Relaxed structures: Fm-3m Cu(111) on Pmn21 Te2SO7(010)

15 cells of Cu(111) on 2 of Te2SO7(010), with [31-4] along [100]; the film is strained by +1.9% and −3.7% in the plane and +0.7% along its normal. The learned potential PET-MAD placed the film on the substrate, for up to three pairs of terminations. DFT then relaxed up to 6 Å on each side of the interface, with the rest of the substrate held and the rest of the film rigid, and the same atoms of each slab alone.

The interface (Cu90O84S12Te24), relaxed in r2SCAN+rVV10:
210
Lattice="0 8.8242 0 -9.1958 0 0 0 0 48" pbc="T T F"
O -8.877 4.415 6.512
O -4.279 4.415 6.512
S -4.868 4.416 7.799
S -0.27 4.416 7.799
O -5.733 3.195 8.014
O -1.135 3.195 8.014
O -5.73 5.638 8.017
O -1.132 5.638 8.017
O -8.465 4.413 8.93
O -3.867 4.413 8.93
Te -6.893 2.673 9.783
Te -2.295 2.673 9.783
Te -6.9 6.148 9.791
Te -2.302 6.148 9.791
O -5.221 1.97 10.398
O -0.623 1.97 10.398
O -5.231 6.855 10.405
O -0.633 6.855 10.405
O -6.379 4.411 10.452
O -1.781 4.411 10.452
O -7.51 2.403 11.706
O -2.912 2.403 11.706
O -7.518 6.41 11.712
O -2.92 6.41 11.712
O -8.683 8.822 11.742
O -4.085 8.822 11.742
Te -4.602 1.777 12.312
Te -0.004 1.777 12.312
Te -4.606 7.047 12.318
Te -0.009 7.047 12.318
O -9.06 4.412 13.31
O -4.462 4.412 13.31
O -6.175 0 13.439
O -1.577 0 13.439
O -8.094 1.22 14.23
O -3.496 1.22 14.23
O -8.094 7.604 14.23
O -3.496 7.604 14.23
S -7.258 0 14.435
S -2.66 0 14.435
S -4.959 4.412 14.68
S -0.361 4.412 14.68
O -5.795 3.192 14.885
O -1.197 3.192 14.885
O -5.795 5.632 14.885
O -1.197 5.632 14.885
O -8.473 4.412 15.676
O -3.876 4.412 15.676
O -6.761 0 15.806
O -2.163 0 15.806
Te -6.914 2.643 16.783
Te -2.316 2.643 16.783
Te -6.914 6.181 16.783
Te -2.316 6.181 16.783
O -5.194 2.091 17.368
O -0.596 2.091 17.368
O -6.479 4.412 17.392
O -1.881 4.412 17.392
O -5.194 6.733 17.368
O -0.596 6.733 17.368
O -8.778 0 18.654
O -4.18 0 18.654
O -7.493 2.321 18.678
O -2.895 2.321 18.678
O -7.493 6.503 18.678
O -2.895 6.503 18.678
Te -4.615 1.769 19.263
Te -0.017 1.769 19.263
Te -4.615 7.055 19.263
Te -0.017 7.055 19.263
O -9.06 4.412 20.24
O -4.462 4.412 20.24
O -6.175 0 20.37
O -1.577 0 20.37
O -8.094 1.22 21.16
O -3.496 1.22 21.16
O -8.094 7.604 21.16
O -3.496 7.604 21.16
S -7.258 0 21.365
S -2.66 0 21.365
S -4.959 4.412 21.611
S -0.361 4.412 21.611
O -5.795 3.192 21.816
O -1.197 3.192 21.816
O -5.795 5.632 21.816
O -1.197 5.632 21.816
O -8.473 4.412 22.607
O -3.876 4.412 22.607
O -6.761 0.001 22.74
O -2.161 0.003 22.739
Te -6.928 2.649 23.709
Te -2.325 2.647 23.708
Te -6.924 6.183 23.708
Te -2.325 6.178 23.714
O -5.237 2.022 24.318
O -0.631 2.015 24.303
O -6.404 4.416 24.278
O -1.797 4.413 24.281
O -5.231 6.805 24.314
O -0.633 6.805 24.322
O -8.653 0.004 25.543
O -4.082 0.002 25.542
O -7.55 2.473 25.605
O -2.944 2.465 25.607
O -7.535 6.369 25.611
O -2.947 6.354 25.614
Te -4.611 1.746 26.199
Te -0.019 1.742 26.19
Te -4.612 7.084 26.198
Te -0.005 7.093 26.199
O -1.64 8.819 26.818
O -6.217 0.014 26.888
O -7.995 1.234 27.985
O -3.364 1.214 27.994
O -7.976 7.625 28.011
O -3.37 7.606 27.999
S -7.122 0.024 28.097
S -2.501 8.821 28.062
O -1.655 8.817 29.223
O -6.336 0.055 29.3
Cu -4.337 0.56 31.442
Cu -6.806 1.147 31.394
Cu -0.045 1.737 31.403
Cu -2.513 2.332 31.398
Cu -4.955 2.907 31.379
Cu -7.412 3.495 31.368
Cu -0.669 4.074 31.374
Cu -3.124 4.668 31.37
Cu -5.576 5.243 31.37
Cu -8.035 5.834 31.38
Cu -1.289 6.408 31.405
Cu -3.749 7.006 31.4
Cu -6.192 7.581 31.408
Cu -1.905 8.78 31.369
Cu -8.65 8.18 31.451
Cu -5.741 0.162 33.442
Cu -8.184 0.755 33.439
Cu -1.444 1.339 33.424
Cu -3.893 1.937 33.445
Cu -6.343 2.518 33.423
Cu -8.795 3.113 33.435
Cu -2.05 3.699 33.436
Cu -4.504 4.287 33.433
Cu -6.957 4.87 33.431
Cu -0.214 5.46 33.44
Cu -2.672 6.044 33.441
Cu -5.126 6.635 33.437
Cu -7.574 7.219 33.448
Cu -0.847 7.812 33.442
Cu -3.276 8.399 33.433
Cu -0.373 0.384 35.488
Cu -2.825 0.971 35.489
Cu -5.279 1.56 35.488
Cu -7.729 2.148 35.486
Cu -0.985 2.734 35.484
Cu -3.438 3.325 35.49
Cu -5.89 3.91 35.483
Cu -8.342 4.502 35.49
Cu -1.599 5.09 35.491
Cu -4.054 5.679 35.49
Cu -6.504 6.264 35.494
Cu -8.959 6.856 35.489
Cu -2.216 7.441 35.494
Cu -4.663 8.032 35.487
Cu -7.119 8.618 35.495
Cu -1.741 0.016 37.558
Cu -4.193 0.604 37.558
Cu -6.645 1.192 37.558
Cu -9.097 1.78 37.558
Cu -2.354 2.369 37.558
Cu -4.806 2.957 37.558
Cu -7.258 3.545 37.558
Cu -0.514 4.134 37.558
Cu -2.967 4.722 37.558
Cu -5.419 5.31 37.558
Cu -7.871 5.898 37.558
Cu -1.128 6.487 37.558
Cu -3.58 7.075 37.558
Cu -6.032 7.663 37.558
Cu -8.484 8.252 37.558
Cu -5.575 0.207 39.6
Cu -8.027 0.796 39.6
Cu -1.284 1.384 39.6
Cu -3.736 1.972 39.6
Cu -6.188 2.561 39.6
Cu -8.64 3.149 39.6
Cu -1.897 3.737 39.6
Cu -4.349 4.325 39.6
Cu -6.801 4.914 39.6
Cu -0.058 5.502 39.6
Cu -2.51 6.09 39.6
Cu -4.962 6.679 39.6
Cu -7.414 7.267 39.6
Cu -0.671 7.855 39.6
Cu -3.123 8.443 39.6
Cu -0.22 0.404 41.638
Cu -2.673 0.992 41.638
Cu -5.125 1.58 41.638
Cu -7.577 2.169 41.638
Cu -0.833 2.757 41.638
Cu -3.286 3.345 41.638
Cu -5.738 3.933 41.638
Cu -8.19 4.522 41.638
Cu -1.446 5.11 41.638
Cu -3.899 5.698 41.638
Cu -6.351 6.287 41.638
Cu -8.803 6.875 41.638
Cu -2.059 7.463 41.638
Cu -4.512 8.051 41.638
Cu -6.964 8.64 41.638

The strained slab of Fm-3m Cu(111) alone (Cu90), relaxed in r2SCAN+rVV10:
90
Lattice="0 8.8242 0 -9.1958 0 0 0 0 24" pbc="T T F"
Cu -4.357 0.551 6.861
Cu -6.809 1.139 6.861
Cu -0.065 1.727 6.86
Cu -2.517 2.315 6.861
Cu -4.969 2.904 6.861
Cu -7.422 3.492 6.861
Cu -0.678 4.08 6.861
Cu -3.131 4.668 6.861
Cu -5.583 5.257 6.861
Cu -8.035 5.845 6.861
Cu -1.292 6.433 6.861
Cu -3.744 7.022 6.861
Cu -6.196 7.61 6.861
Cu -8.648 8.198 6.861
Cu -1.904 8.787 6.861
Cu -5.735 0.16 8.909
Cu -8.187 0.748 8.909
Cu -1.443 1.337 8.909
Cu -3.896 1.925 8.909
Cu -6.348 2.513 8.909
Cu -8.8 3.101 8.909
Cu -2.057 3.69 8.909
Cu -4.509 4.278 8.909
Cu -6.962 4.866 8.91
Cu -0.218 5.454 8.909
Cu -2.67 6.043 8.91
Cu -5.122 6.631 8.909
Cu -7.574 7.219 8.909
Cu -0.83 7.808 8.909
Cu -3.282 8.396 8.909
Cu -0.37 0.36 10.961
Cu -2.822 0.948 10.961
Cu -5.274 1.536 10.961
Cu -7.727 2.125 10.961
Cu -0.983 2.713 10.961
Cu -3.435 3.301 10.961
Cu -5.888 3.889 10.961
Cu -8.34 4.478 10.961
Cu -1.596 5.066 10.961
Cu -4.049 5.654 10.961
Cu -6.501 6.243 10.961
Cu -8.953 6.831 10.961
Cu -2.209 7.42 10.961
Cu -4.661 8.008 10.961
Cu -7.114 8.596 10.961
Cu -4.191 0.56 13.024
Cu -6.644 1.149 13.024
Cu -9.096 1.737 13.024
Cu -2.352 2.325 13.024
Cu -4.805 2.913 13.024
Cu -7.257 3.502 13.024
Cu -0.513 4.09 13.024
Cu -2.965 4.678 13.024
Cu -5.418 5.267 13.024
Cu -7.87 5.855 13.024
Cu -1.126 6.443 13.024
Cu -3.578 7.031 13.024
Cu -6.031 7.62 13.024
Cu -8.483 8.208 13.024
Cu -1.739 8.796 13.024
Cu -5.574 0.164 15.066
Cu -8.026 0.752 15.066
Cu -1.283 1.341 15.066
Cu -3.735 1.929 15.066
Cu -6.187 2.517 15.066
Cu -8.639 3.105 15.066
Cu -1.896 3.694 15.066
Cu -4.348 4.282 15.066
Cu -6.8 4.87 15.066
Cu -0.057 5.458 15.066
Cu -2.509 6.047 15.066
Cu -4.961 6.635 15.066
Cu -7.413 7.223 15.066
Cu -0.67 7.812 15.066
Cu -3.122 8.4 15.066
Cu -0.219 0.36 17.104
Cu -2.671 0.948 17.104
Cu -5.123 1.537 17.104
Cu -7.576 2.125 17.104
Cu -0.832 2.713 17.104
Cu -3.284 3.301 17.104
Cu -5.737 3.89 17.104
Cu -8.189 4.478 17.104
Cu -1.445 5.066 17.104
Cu -3.897 5.655 17.104
Cu -6.35 6.243 17.104
Cu -8.802 6.831 17.104
Cu -2.058 7.42 17.104
Cu -4.51 8.008 17.104
Cu -6.963 8.596 17.104
